Relaxed structures from a DFT study of interstitial Ni in YAl3N4 (Cm)

They can include metastable forms and reference structures, such as a clean host or a free molecule. Learned potentials proposed many of the starting structures, and made any amorphous part.

A periodic cell (Al27N36NiY9), relaxed in HSE06:
73
Lattice="0 -9.8123 0 9.1326 0 5.0285 -8.6343 -4.9061 5.0669" pbc="T T T"
Y -0.064 -0.037 0.038
Y -0.083 -6.509 0.071
Y -0.151 -3.302 0.146
N 0.206 -8.192 1.339
N 0.524 -4.932 1.35
N 0.411 -1.649 1.335
Al 2.229 -4.898 2.002
Al 2.137 -1.612 1.989
Al 1.924 -8.168 2.075
Ni -2.234 -4.096 2.216
Al -1.217 -8.201 2.511
Al -0.297 -5.035 2.946
Al -0.41 -1.631 2.923
N 4.623 -4.879 3.244
N 4.623 -1.575 3.276
N 4.767 -8.15 3.368
N -1.054 -9.806 3.518
N -0.936 -3.321 3.521
N -0.941 -6.668 3.572
N -4.76 -13.004 3.886
N -4.674 -9.776 3.933
N -4.67 -6.48 3.923
N 1.241 -11.42 3.988
N 1.442 -8.207 4.003
N 1.3 -4.957 4.033
Al 6.209 -4.846 4.343
Al 6.329 -8.138 4.427
Al 6.186 -1.586 4.401
Al -5.583 -11.4 4.474
Al -5.558 -8.129 4.455
Al -5.563 -4.842 4.452
Al 0.497 -9.707 4.653
Al 0.56 -6.679 4.713
Al 0.579 -3.282 4.767
Y -2.73 -3.225 4.847
Y -2.669 -6.469 4.902
Y 3.271 -11.325 5.047
Y -2.707 -9.765 4.972
Y 3.346 -8.125 5.043
Y 3.32 -4.886 5.066
N 5.511 -11.357 6.189
N 5.552 -4.825 6.186
N -2.53 -11.438 6.261
N -2.515 -8.097 6.274
N -2.542 -4.827 6.258
N 3.031 -3.196 6.294
N 3.185 -9.697 6.417
N 3.212 -6.532 6.405
N -5.698 -11.491 6.488
N -5.648 -8.139 6.451
N 6.004 -8.119 6.512
N -5.733 -4.84 6.473
N 0.061 -13.05 6.62
N 0.075 -9.756 6.573
N 0.102 -6.518 6.601
Al 4.771 -3.114 7.027
Al -0.897 -11.405 7.135
Al 4.943 -9.773 7.081
Al 4.963 -6.47 7.088
Al -0.907 -4.87 7.141
Al -0.892 -8.12 7.155
Al -3.972 -11.466 7.413
Al -3.964 -8.111 7.402
Al -3.991 -4.839 7.408
Al 1.765 -13.031 7.587
Al 1.786 -9.739 7.581
Al 1.814 -6.517 7.587
N 1.923 -4.861 8.548
N 1.892 -11.388 8.564
N 1.876 -8.127 8.622
N -1.47 -14.698 8.988
N -1.477 -11.375 8.98
N -1.522 -8.12 8.969

A periodic cell (Al27N36NiY9), relaxed in DD-RSH-CAM:
73
Lattice="0 -9.8123 0 9.1326 0 5.0285 -8.6343 -4.9061 5.0669" pbc="T T T"
Y -0.057 -0.039 0.036
Y -0.08 -6.504 0.071
Y -0.137 -3.304 0.138
N 0.205 -8.191 1.338
N 0.405 -1.65 1.336
N 0.525 -4.93 1.351
Al 2.224 -4.899 1.999
Al 2.129 -1.613 1.983
Al 1.922 -8.168 2.075
Ni -2.244 -4.096 2.231
Al -1.215 -8.202 2.511
Al -0.296 -5.039 2.941
Al -0.406 -1.631 2.925
N 4.632 -4.877 3.253
N 4.629 -1.578 3.277
N 4.769 -8.15 3.365
N -1.047 -9.809 3.523
N -0.945 -3.324 3.513
N -0.936 -6.668 3.574
N -4.758 -12.998 3.893
N -4.673 -9.775 3.933
N -4.668 -6.479 3.925
N 1.234 -11.425 3.982
N 1.441 -8.207 4.005
N 1.296 -4.954 4.027
Al 6.213 -4.846 4.35
Al 6.329 -8.14 4.417
Al -5.562 -4.84 4.448
Al 6.185 -1.586 4.401
Al -5.584 -11.398 4.473
Al -5.554 -8.128 4.454
Al 0.497 -9.705 4.652
Al 0.556 -6.681 4.71
Al 0.564 -3.284 4.76
Y -2.666 -6.466 4.903
Y -2.734 -3.23 4.863
Y 3.271 -11.322 5.047
Y -2.704 -9.767 4.972
Y 3.344 -8.127 5.04
Y 3.323 -4.885 5.071
N 5.491 -11.355 6.179
N 5.558 -4.823 6.194
N -2.533 -11.435 6.265
N -2.518 -8.098 6.273
N -2.544 -4.833 6.263
N 3.035 -3.194 6.298
N 3.181 -9.694 6.415
N 3.216 -6.532 6.402
N -5.697 -11.488 6.492
N -5.649 -8.139 6.454
N 6.008 -8.122 6.522
N -5.736 -4.842 6.476
N 0.059 -13.05 6.616
N 0.075 -9.756 6.572
N 0.104 -6.522 6.598
Al 4.77 -3.112 7.031
Al -0.9 -11.403 7.134
Al 4.933 -9.775 7.078
Al 4.96 -6.466 7.089
Al -0.908 -4.873 7.139
Al -0.897 -8.12 7.155
Al -3.972 -11.461 7.418
Al -3.966 -8.112 7.402
Al -3.993 -4.844 7.41
Al 1.766 -13.03 7.581
Al 1.789 -9.738 7.579
Al 1.819 -6.517 7.581
N 1.928 -4.86 8.543
N 1.894 -11.388 8.562
N 1.887 -8.124 8.617
N -1.465 -14.698 8.987
N -1.474 -11.378 8.979
N -1.516 -8.12 8.972
